Relaxed structures from a DFT study of these cases:
- an O vacancy with added NH near the interface of amorphous HfO2 on amorphous InGa3Zn2O8
- an O vacancy near the interface of amorphous HfO2 on amorphous InGa3Zn2O8

They can include metastable forms and reference structures, such as a clean host or a free molecule. Learned potentials proposed many of the starting structures, and made any amorphous part.

A periodic cell (Ga30HHf40In10NO159Zn20), relaxed in r2SCAN:
261
Lattice="11 0 0 0 11 0 0 0 25.96" pbc="T T T"
O 6.27 8.398 0.01
Ga 0.851 4.842 0.188
O 0.624 1.335 0.386
Ga 1.806 9.363 0.557
O 4.512 5.74 0.727
O 4.296 10.983 0.664
O 0.493 8.088 0.832
O 10.27 5.838 0.942
O 3.439 8.455 0.912
Zn 4.777 1.885 0.987
In 9.736 2.434 1.098
O 7.701 9.963 1.312
Zn 7.288 0.85 1.718
O 1.83 5.519 1.66
O 7.18 5.861 1.717
Zn 7.083 7.974 1.784
In 9.79 9.807 1.829
O 1.044 10.374 1.943
Ga 1.407 1.298 2.135
O 6.23 2.61 2.138
Zn 5.727 4.564 2.099
Ga 4.512 9.771 2.096
O 3.163 2.029 2.172
Ga 0.508 6.779 2.261
O 9.025 7.781 2.347
O 0.597 3.042 2.379
O 9.341 0.855 2.476
Ga 8.893 5.61 2.547
In 3.47 6.767 2.46
O 8.899 3.724 2.552
Zn 2.633 3.846 2.683
O 5.243 8.076 2.851
O 5.785 0.052 2.999
O 1.711 7.855 3.155
O 4.245 4.9 3.359
O 3.348 10.166 3.473
Zn 7.57 2.856 3.633
O 10.597 5.8 3.552
Zn 4.066 1.009 3.697
Ga 1.508 9.664 3.731
Ga 0.176 4.075 3.889
O 10.317 9.642 3.99
O 1.179 0.762 4.063
O 8.197 6.038 4.319
In 10.097 0.797 4.52
O 1.913 4.288 4.548
In 9.077 7.945 4.506
Ga 6.77 10.661 4.488
Ga 5.48 7.864 4.702
O 7.122 8.889 4.689
O 8.039 0.997 4.948
O 3.504 6.905 4.86
O 10.255 2.969 5.033
O 6.593 3.583 5.065
Ga 3.486 5.051 5.148
O 3.695 1.968 5.258
Ga 7.253 5.169 5.602
O 1.638 9.335 5.594
O 5.931 6.43 5.728
O 5.909 0.255 5.998
In 1.922 1.226 6.014
Ga 2.792 8.044 6.104
Zn 5.086 2.887 6.154
O 4.605 8.706 6.311
O 9.775 7.896 6.463
O 10.849 0.348 6.583
Zn 0.027 9.342 6.694
Ga 7.496 1.132 6.802
Ga 10.477 3.405 6.803
O 4.085 4.521 6.817
Ga 4.781 10.378 7.112
O 10.615 5.162 7.241
O 1.106 2.673 7.296
O 8.007 5.132 7.318
O 3.078 0.022 7.394
Zn 5.721 7.285 7.397
O 9.142 2.338 7.598
O 6.337 2.362 7.55
Ga 9.17 6.584 7.61
O 2.103 7.451 7.702
O 8.383 10.741 7.747
Zn 1.017 5.892 8.215
O 7.458 7.639 8.23
Ga 9.949 0.676 8.256
O 5.807 10.34 8.62
Ga 4.295 4.677 8.723
O 0.468 9.8 8.654
In 7.714 3.543 8.819
O 4.612 6.694 8.846
Ga 7.523 9.423 8.841
Ga 2.25 10.342 8.896
Zn 1.909 2.627 8.955
O 3.865 2.881 9.147
Zn 5.54 1.526 9.175
O 10.28 6.849 9.19
Ga 2.933 7.412 9.436
O 6.052 4.652 9.533
O 2.477 5.483 9.552
O 3.505 9.198 9.615
O 7.382 1.709 9.806
O 2.007 0.784 9.965
Ga 10.796 8.659 9.981
O 10.049 1.04 10.104
O 9.026 9.254 10.066
In 6.358 6.652 10.168
O 6.524 8.853 10.514
O 8.99 4.067 10.561
Ga 9.659 5.829 10.646
O 1.4 7.798 10.593
Ga 4.95 9.918 10.647
O 1.382 3.188 10.729
O 4.915 0.743 10.795
Ga 8.373 0.919 11.057
O 8.214 6.77 11.149
Zn 0.61 0.339 11.188
In 3.377 2.028 11.207
Ga 2.014 4.914 11.339
O 0.103 5.279 11.629
Ga 8.071 8.716 11.665
In 10.584 3.089 11.85
O 3.638 4.037 11.771
O 4.988 6.762 11.782
O 0.101 9.556 11.843
Zn 7.923 3.87 12.321
O 8.175 10.543 12.295
O 4.656 9.499 12.408
Ga 4.845 5.121 12.516
Ga 1.122 8.028 12.483
O 8.01 1.981 12.564
O 2.743 0.891 12.842
O 10.909 1.264 12.8
O 2.105 6.293 12.815
N 6.493 4.632 13.227
Zn 5.686 8.079 13.158
O 10.576 7.337 13.345
O 7.594 8.101 13.332
O 1.178 3.574 13.438
H 6.875 5.556 13.448
Zn 10.096 10.425 13.35
O 9.553 4.204 13.627
Zn 3.44 10.201 13.594
Hf 0.228 5.439 13.814
O 2.106 8.62 14.018
Hf 7.368 0.843 14.156
Hf 1.552 1.769 14.167
O 4.18 5.23 14.364
Zn 8.953 7.47 14.54
O 5.689 2.084 14.734
Hf 3.138 6.93 14.698
O 4.903 7.925 14.944
O 0.4 10.726 14.943
O 8.792 10.653 14.871
Hf 5.549 4.037 15.165
O 8.468 2.16 15.346
O 1.596 5.688 15.333
O 5.987 10.615 15.256
O 3.061 2.493 15.477
O 10.007 5.905 15.53
O 3.121 10.689 15.455
Hf 9.004 4.127 15.815
O 7.194 5.08 15.754
O 0.485 2.026 15.878
Hf 9.901 0.813 16.133
Hf 4.546 0.96 16.122
O 7.939 7.904 16.139
Hf 1.476 9.47 16.127
Hf 6.134 8.853 16.403
O 2.659 7.711 16.578
O 10.924 8.071 16.669
O 10.893 4.085 16.984
Hf 0.616 6.171 17.046
O 5.29 4.01 17.142
Hf 1.82 2.981 17.155
O 10.135 10.359 17.516
O 5.917 1.225 17.603
O 5.457 7.2 17.565
O 8.415 4.248 17.738
Hf 9.094 8.497 17.742
O 4.869 9.739 17.842
O 3.452 1.844 17.88
O 9.479 1.798 17.906
Hf 6.8 5.622 17.863
O 7.447 9.705 17.889
O 2.079 10.13 17.856
O 2.12 4.84 17.982
Hf 3.643 8.086 18.416
O 1.015 1.846 18.628
O 8.211 6.846 18.682
Hf 5.234 2.822 18.841
Hf 10.054 3.621 18.892
O 10.717 5.745 18.881
O 1.627 7.521 18.976
Hf 6.381 10.948 19.211
Hf 10.04 0.403 19.279
Hf 2.632 0.495 19.32
O 6.086 4.723 19.5
O 10.109 8.427 19.539
O 3.813 6.44 19.653
O 6.89 2.071 19.802
Hf 1.76 5.63 19.909
O 4.595 0.928 19.979
O 3.232 9.421 20.064
O 8.325 10.793 20.113
O 0.754 10.777 20.18
O 0.702 3.923 20.339
O 8.853 4.51 20.265
O 4.127 3.439 20.442
Hf 9.444 6.49 20.446
O 9.84 2.071 20.47
Hf 0.938 8.763 20.508
O 6.104 9.738 20.907
O 2.34 1.586 21.146
Hf 4.713 5.322 21.196
Hf 7.574 3.271 21.275
O 0.388 6.786 21.257
O 8.029 7.678 21.311
Hf 0.542 2.297 21.526
O 2.635 5.595 21.739
Hf 8.067 9.62 21.806
Hf 4.342 9.044 21.859
O 10.233 9.467 21.921
Hf 4.177 2.011 22.02
O 6.614 4.904 22.015
O 5.265 7.181 22.009
O 2.264 8.436 22.134
O 6.196 2.143 22.498
O 9.122 5.723 22.476
O 4.212 10.96 22.519
O 8.674 2.818 22.922
O 4.217 3.979 22.911
Hf 7.22 6.676 22.955
O 0.461 3.471 23.128
Hf 1.617 6.759 23.078
O 0.406 0.931 23.231
O 7.159 8.713 23.48
O 8.643 10.761 23.478
Hf 10.632 10.15 23.729
Hf 9.644 4.369 23.861
O 3.157 1.711 24.017
O 0.316 8.206 23.957
O 4.258 8.92 24.009
Hf 7.092 2.204 24.398
O 3.086 6.362 24.404
O 0.296 5.788 24.504
O 5.782 5.969 24.467
Hf 3.919 10.857 24.56
O 6.061 0.314 24.681
Hf 1.255 2.169 24.666
O 8.449 6.613 24.741
Hf 4.129 4.484 24.802
O 8.011 3.945 25.042
O 1.921 10.301 24.959
Hf 7.483 9.957 25.147
O 5.412 3.002 25.398
Hf 10.18 7.357 25.391
Hf 4.622 7.458 25.359
O 10.656 3.491 25.521
O 2.315 3.817 25.472
O 9.585 9.417 25.49
Zn 7.195 5.494 25.815
O 8.2 1.291 25.88

A periodic cell (Ga30HHf40In10NO159Zn20, charge +2), relaxed in r2SCAN:
261
Lattice="11 0 0 0 11 0 0 0 25.96" pbc="T T T"
O 6.319 8.37 0.01
Ga 0.875 4.829 0.21
O 0.618 1.308 0.365
Ga 1.822 9.334 0.553
O 4.524 5.726 0.729
O 4.293 10.977 0.655
O 0.555 8.021 0.819
O 3.466 8.447 0.904
Zn 4.761 1.88 0.988
O 10.279 5.819 0.958
In 9.718 2.431 1.086
O 7.684 9.944 1.34
Zn 7.268 0.838 1.732
O 1.844 5.493 1.692
O 7.185 5.86 1.709
Zn 7.089 7.953 1.787
In 9.796 9.804 1.829
O 1.043 10.351 1.93
Ga 1.396 1.288 2.113
O 6.218 2.609 2.15
Zn 5.717 4.565 2.083
Ga 4.509 9.766 2.091
O 3.153 2.018 2.171
Ga 0.523 6.76 2.281
O 9.023 7.777 2.33
O 0.579 3.027 2.37
O 9.323 0.847 2.461
Ga 8.9 5.596 2.535
In 3.478 6.76 2.459
O 8.881 3.711 2.554
Zn 2.64 3.83 2.7
O 5.241 8.073 2.853
O 5.778 0.056 2.988
O 1.72 7.853 3.16
O 4.249 4.892 3.376
O 3.354 10.163 3.475
Zn 7.551 2.854 3.645
O 10.59 5.791 3.566
Zn 4.052 1.009 3.699
Ga 1.512 9.665 3.722
Ga 0.168 4.06 3.882
O 1.171 0.76 4.047
O 10.301 9.635 3.981
O 8.168 6.041 4.29
In 10.081 0.794 4.49
In 9.05 7.946 4.49
Ga 6.743 10.652 4.485
O 1.902 4.252 4.563
Ga 5.45 7.879 4.708
O 7.097 8.887 4.7
O 8.018 0.983 4.932
O 3.476 6.898 4.866
O 10.226 2.964 5.022
O 6.62 3.536 5.139
Ga 3.467 5.049 5.155
O 3.69 1.977 5.26
Ga 7.209 5.188 5.56
O 1.623 9.345 5.583
O 5.888 6.434 5.72
O 5.875 0.26 5.992
In 1.894 1.269 5.995
Ga 2.752 8.037 6.096
Zn 5.06 2.896 6.181
O 4.565 8.706 6.331
O 10.804 0.34 6.533
O 9.726 7.91 6.455
Zn 0.005 9.329 6.648
Ga 7.471 1.139 6.764
Ga 10.412 3.403 6.792
O 4.071 4.53 6.832
Ga 4.724 10.396 7.103
O 1.031 2.665 7.3
O 10.503 5.149 7.29
O 7.92 5.197 7.289
O 3.022 0.054 7.383
Zn 5.636 7.248 7.405
O 6.303 2.323 7.608
O 9.065 2.32 7.58
Ga 9.1 6.625 7.613
O 2.004 7.455 7.674
O 8.302 10.776 7.796
Ga 9.943 0.617 8.202
Zn 0.91 5.901 8.226
O 7.388 7.658 8.225
O 0.353 9.866 8.642
O 5.754 10.405 8.624
In 7.676 3.625 8.703
Ga 4.194 4.697 8.75
Ga 7.434 9.428 8.839
O 4.521 6.692 8.883
Ga 2.165 10.38 8.874
Zn 1.733 2.695 9.002
O 3.756 2.889 9.122
Zn 5.479 1.55 9.182
O 10.169 6.92 9.208
Ga 2.818 7.426 9.4
O 5.98 4.649 9.542
O 3.426 9.209 9.537
O 2.343 5.495 9.552
O 1.935 0.815 9.961
O 9.925 1.032 10.036
Ga 10.688 8.718 9.989
O 8.914 9.373 10.133
O 7.151 2.08 10.159
In 6.324 6.646 10.155
O 8.808 4.167 10.505
O 6.398 8.822 10.476
O 1.316 7.876 10.565
Ga 4.856 9.903 10.598
O 4.821 0.725 10.748
Ga 9.531 5.884 10.676
O 1.147 3.193 10.762
Ga 8.319 0.893 10.979
In 3.318 2.08 11.134
Zn 0.501 0.485 11.156
O 8.135 6.883 11.192
Ga 1.841 4.904 11.363
Zn 7.302 3.455 11.667
O 3.523 4.107 11.651
O 10.965 5.358 11.664
Ga 7.919 8.813 11.678
O 0.065 9.65 11.82
O 5.178 6.648 11.914
In 10.35 3.122 12.055
O 7.604 10.69 12.183
O 4.468 9.398 12.336
O 8.497 2.019 12.488
Ga 4.812 5.004 12.526
Ga 1.139 8.111 12.455
O 2.069 6.385 12.773
O 2.984 1.116 12.92
O 0.156 1.291 12.913
N 6.169 3.84 13.109
Zn 5.657 8.113 13.147
O 1.236 3.783 13.357
O 10.592 7.494 13.391
O 7.569 8.249 13.388
Zn 10.354 10.45 13.434
Zn 3.417 10.313 13.558
O 9.623 4.253 13.748
Hf 0.187 5.575 13.828
Hf 7.418 0.847 14.04
O 2.134 8.688 14.007
Hf 1.751 2.066 14.124
O 4.244 5.295 14.318
Zn 9.05 7.724 14.549
Hf 3.128 6.944 14.642
O 8.846 10.678 14.692
O 5.674 1.817 14.84
H 7.073 5.72 14.816
O 4.911 7.905 14.928
O 0.279 10.514 15.129
Hf 5.14 3.716 15.192
O 6.173 10.455 15.232
O 8.543 2.138 15.291
O 1.599 5.732 15.301
O 3.031 10.875 15.385
O 3.176 2.923 15.467
O 7.072 5.035 15.499
O 10.014 5.962 15.577
O 0.667 1.923 15.827
Hf 9.077 4.1 15.751
Hf 9.947 0.802 16.087
Hf 1.561 9.444 16.14
O 8.015 7.854 16.158
Hf 4.742 0.519 16.288
Hf 6.184 8.718 16.363
O 2.663 7.661 16.566
O 10.947 8.109 16.765
O 10.909 4.037 16.923
Hf 0.62 6.199 17.025
O 5.413 3.947 17.134
Hf 1.865 2.968 17.194
O 4.718 9.749 17.442
O 8.36 4.301 17.613
O 5.449 7.179 17.585
O 9.918 10.397 17.555
O 6.04 1.151 17.707
O 3.509 1.791 17.847
Hf 9.078 8.489 17.824
O 9.562 1.865 17.856
Hf 6.774 5.602 17.909
O 2.094 10.121 17.884
O 2.117 4.827 17.98
O 7.323 9.574 18.021
Hf 3.63 8.065 18.409
O 1.05 1.789 18.644
O 8.172 6.827 18.729
O 10.709 5.748 18.84
Hf 5.28 2.775 18.856
Hf 10.04 3.659 18.856
O 1.648 7.535 19.005
Hf 10.155 0.484 19.249
Hf 2.691 0.479 19.341
Hf 6.56 0.002 19.364
O 6.053 4.734 19.497
O 3.809 6.41 19.641
O 10.102 8.386 19.589
O 6.966 2.095 19.853
Hf 1.77 5.636 19.906
O 4.671 0.918 19.996
O 3.434 9.421 20.006
O 8.793 4.507 20.17
O 0.809 10.742 20.181
O 8.466 10.813 20.167
O 0.695 3.929 20.293
O 4.165 3.409 20.442
Hf 9.444 6.451 20.445
O 9.856 2.117 20.472
Hf 0.898 8.743 20.551
O 6.218 9.776 21.004
O 2.364 1.599 21.138
Hf 4.717 5.301 21.198
Hf 7.651 3.267 21.344
O 0.392 6.748 21.272
O 8.09 7.663 21.351
Hf 0.569 2.336 21.534
O 2.646 5.565 21.735
Hf 4.404 9.034 21.852
Hf 8.175 9.603 21.86
Hf 4.203 2.001 22.034
O 6.619 4.877 22.014
O 5.312 7.168 21.994
O 10.323 9.447 21.972
O 2.312 8.408 22.087
O 9.114 5.608 22.414
O 6.225 2.135 22.515
O 4.211 10.946 22.513
O 4.23 3.966 22.913
Hf 7.249 6.641 22.945
O 8.699 2.796 22.998
O 0.475 3.491 23.136
Hf 1.647 6.742 23.079
O 0.443 0.937 23.221
O 7.264 8.672 23.527
O 8.72 10.744 23.522
Hf 10.723 10.149 23.787
Hf 9.639 4.391 23.927
O 3.174 1.699 24.027
O 0.358 8.184 23.977
O 4.298 8.903 24.005
Hf 7.094 2.175 24.421
O 3.125 6.351 24.395
O 0.332 5.775 24.521
O 5.817 5.952 24.472
Hf 3.926 10.839 24.552
O 6.071 0.28 24.665
Hf 1.268 2.178 24.664
O 8.54 6.453 24.693
Hf 4.144 4.47 24.806
O 1.911 10.265 24.941
O 8.042 3.869 25.143
Hf 7.516 9.958 25.16
O 5.419 2.983 25.407
Hf 10.21 7.337 25.404
Hf 4.653 7.445 25.357
O 10.685 3.481 25.537
O 2.338 3.81 25.487
O 9.623 9.39 25.537
Zn 7.209 5.454 25.816
O 8.183 1.215 25.903

A periodic cell (Ga30HHf40In10NO159Zn20, charge +3, net moment 1 μB), relaxed in r2SCAN:
261
Lattice="11 0 0 0 11 0 0 0 25.96" pbc="T T T"
O 6.34 8.379 0.026
Ga 0.886 4.83 0.21
O 0.616 1.304 0.372
Ga 1.828 9.333 0.558
O 4.535 5.723 0.716
O 4.308 10.976 0.655
O 0.506 8.07 0.867
O 3.47 8.44 0.892
Zn 4.763 1.884 0.983
O 10.288 5.826 0.966
In 9.74 2.418 1.094
O 7.672 9.95 1.331
Zn 7.258 0.843 1.726
O 1.855 5.501 1.682
O 7.192 5.849 1.699
Zn 7.094 7.926 1.777
In 9.835 9.783 1.82
O 1.079 10.361 1.939
Ga 1.412 1.288 2.121
O 6.241 2.593 2.14
Zn 5.738 4.547 2.1
Ga 4.519 9.763 2.084
O 3.166 2.017 2.169
Ga 0.548 6.759 2.292
O 8.985 7.793 2.313
O 0.588 3.024 2.375
O 9.317 0.814 2.453
O 8.89 3.7 2.547
Ga 8.913 5.583 2.526
In 3.499 6.754 2.452
Zn 2.642 3.827 2.695
O 5.259 8.072 2.835
O 5.802 0.058 2.97
O 1.752 7.856 3.149
O 4.258 4.883 3.358
O 3.385 10.157 3.486
O 10.597 5.797 3.564
Zn 4.066 1.008 3.703
Zn 7.584 2.829 3.657
Ga 1.539 9.664 3.726
Ga 0.172 4.058 3.889
O 10.308 9.611 3.965
O 1.177 0.751 4.053
O 8.173 6.041 4.263
In 10.089 0.768 4.496
In 9.046 7.941 4.492
Ga 6.751 10.648 4.479
O 1.906 4.263 4.551
Ga 5.449 7.884 4.699
O 7.101 8.884 4.69
O 3.491 6.891 4.85
O 8.023 0.98 4.924
O 10.223 2.955 5.016
O 6.595 3.549 5.09
Ga 3.479 5.042 5.14
O 3.684 1.98 5.253
Ga 7.209 5.183 5.528
O 1.621 9.32 5.577
O 5.905 6.441 5.703
O 5.871 0.245 5.977
In 1.898 1.268 6.004
Ga 2.757 8.019 6.087
Zn 5.063 2.894 6.167
O 4.563 8.697 6.316
O 10.816 0.313 6.532
O 9.707 7.898 6.463
Zn 0.016 9.294 6.66
Ga 7.47 1.112 6.765
Ga 10.396 3.377 6.793
O 4.075 4.535 6.814
Ga 4.719 10.385 7.095
O 7.944 5.17 7.239
O 1.027 2.666 7.298
O 10.51 5.129 7.299
O 3.013 0.031 7.378
Zn 5.619 7.226 7.388
O 6.301 2.307 7.576
O 9.06 2.275 7.561
Ga 9.109 6.591 7.607
O 1.988 7.436 7.659
O 8.303 10.73 7.778
Ga 9.941 0.576 8.195
Zn 0.972 5.83 8.163
O 7.365 7.604 8.269
O 5.751 10.354 8.607
In 7.666 3.615 8.661
Ga 4.196 4.69 8.731
O 0.328 9.836 8.652
Ga 7.413 9.4 8.81
O 4.487 6.7 8.857
Ga 2.148 10.373 8.872
Zn 1.722 2.689 9.006
O 3.74 2.9 9.109
Zn 5.447 1.575 9.163
O 10.112 6.911 9.233
Ga 2.787 7.419 9.4
O 5.989 4.679 9.478
O 2.342 5.487 9.552
O 3.394 9.197 9.553
O 1.903 0.808 9.945
O 9.906 0.97 10.03
Ga 10.671 8.7 10.02
O 7.109 2.147 10.142
In 6.264 6.665 10.13
O 8.874 9.295 10.154
O 8.951 4.059 10.37
O 6.389 8.818 10.491
Ga 9.633 5.75 10.605
O 1.291 7.853 10.577
Ga 4.815 9.901 10.611
O 4.769 0.714 10.69
O 1.201 3.178 10.792
Ga 8.304 1.044 10.956
In 3.3 2.079 11.137
Zn 0.494 0.465 11.161
O 8.064 6.436 11.279
Ga 1.892 4.904 11.377
Zn 7.406 3.579 11.631
O 3.561 4.099 11.671
O 0.018 5.332 11.686
Ga 7.824 9.151 11.687
O 0.031 9.633 11.827
O 5.155 6.645 11.892
In 10.431 3.103 12.113
H 7.968 6.889 12.177
O 7.47 10.879 12.16
O 4.507 9.403 12.358
O 8.548 2.09 12.487
Ga 4.849 5.002 12.539
Ga 1.127 8.101 12.469
O 2.083 6.39 12.788
O 3.029 1.114 12.935
O 0.206 1.263 12.928
N 6.275 3.909 13.113
Zn 5.664 8.068 13.146
O 7.666 8.077 13.134
O 1.255 3.759 13.412
O 10.587 7.457 13.389
Zn 10.357 10.48 13.441
Zn 3.444 10.303 13.581
O 9.617 4.287 13.737
Hf 0.209 5.551 13.851
O 2.115 8.7 14.016
Hf 7.386 0.99 14.059
Hf 1.822 2.045 14.177
O 4.218 5.292 14.317
Zn 9.069 7.718 14.543
Hf 3.143 6.967 14.641
O 8.807 10.768 14.636
O 5.679 1.939 14.889
O 4.936 7.941 14.924
Hf 5.297 3.881 15.234
O 0.218 10.483 15.151
O 6.133 10.551 15.213
O 8.518 2.207 15.317
O 1.62 5.759 15.319
O 3.001 10.892 15.406
O 3.194 2.854 15.54
O 7.01 5.031 15.634
O 10.006 5.968 15.599
Hf 8.858 4.227 15.678
O 0.673 1.891 15.849
Hf 9.926 0.845 16.081
O 8.032 8.017 16.085
Hf 1.533 9.448 16.144
Hf 4.686 0.686 16.263
Hf 6.177 8.828 16.352
O 2.693 7.717 16.55
O 10.965 8.085 16.805
O 10.941 4.041 16.958
Hf 0.59 6.148 17.016
Hf 1.854 2.966 17.205
O 5.291 4.006 17.221
O 4.719 9.844 17.444
O 9.948 10.41 17.546
O 5.438 7.263 17.608
O 6.02 1.195 17.712
O 8.389 4.314 17.662
Hf 6.759 5.616 17.844
Hf 9.084 8.511 17.811
O 3.493 1.784 17.901
O 9.539 1.852 17.869
O 2.134 10.037 17.93
O 2.143 4.838 17.996
O 7.328 9.615 18.022
Hf 3.639 8.232 18.337
O 1.039 1.755 18.663
O 8.196 6.838 18.667
Hf 10.007 3.655 18.819
Hf 5.264 2.804 18.88
O 10.748 5.757 18.882
O 1.754 7.526 19.101
Hf 10.17 0.484 19.243
Hf 6.562 0.032 19.355
Hf 2.697 0.476 19.372
O 6.036 4.803 19.509
O 3.923 6.451 19.616
O 10.127 8.391 19.587
O 6.974 2.121 19.852
Hf 1.734 5.575 19.89
O 4.679 0.947 20.035
O 3.476 9.455 20.041
O 8.806 4.526 20.193
O 0.814 10.742 20.213
O 8.471 10.821 20.165
O 0.697 3.909 20.321
Hf 9.452 6.462 20.441
O 9.83 2.119 20.483
O 4.148 3.436 20.459
Hf 0.911 8.743 20.566
O 6.232 9.794 21.005
O 2.367 1.599 21.157
Hf 4.81 5.276 21.241
Hf 7.719 3.235 21.345
O 0.401 6.737 21.302
O 8.091 7.666 21.338
Hf 0.555 2.306 21.544
O 2.756 5.71 21.64
Hf 8.185 9.61 21.844
Hf 4.444 9.048 21.86
Hf 4.212 2.001 22.036
O 6.676 4.852 22.047
O 5.348 7.168 21.999
O 10.325 9.429 21.994
O 2.315 8.45 22.117
O 9.145 5.632 22.437
O 6.241 2.15 22.522
O 4.232 10.955 22.526
O 4.228 3.99 22.913
O 8.741 2.773 23.017
Hf 7.281 6.645 22.95
O 0.502 3.489 23.137
Hf 1.654 6.786 23.078
O 0.444 0.936 23.236
O 7.269 8.679 23.521
O 8.72 10.758 23.514
Hf 10.726 10.15 23.795
Hf 9.665 4.386 23.924
O 3.186 1.707 24.034
O 0.392 8.193 24.011
O 4.323 8.909 24.013
Hf 7.101 2.175 24.415
O 3.135 6.355 24.387
O 0.347 5.783 24.529
O 5.831 5.96 24.469
Hf 3.928 10.843 24.558
O 6.078 0.29 24.664
Hf 1.279 2.176 24.671
O 8.541 6.473 24.715
Hf 4.149 4.471 24.821
O 1.92 10.273 24.951
O 8.061 3.864 25.139
Hf 7.524 9.965 25.128
Hf 4.662 7.441 25.346
O 5.432 2.988 25.404
Hf 10.215 7.332 25.414
O 10.698 3.483 25.544
O 2.35 3.808 25.497
O 9.617 9.396 25.532
Zn 7.211 5.436 25.808
O 8.18 1.197 25.923
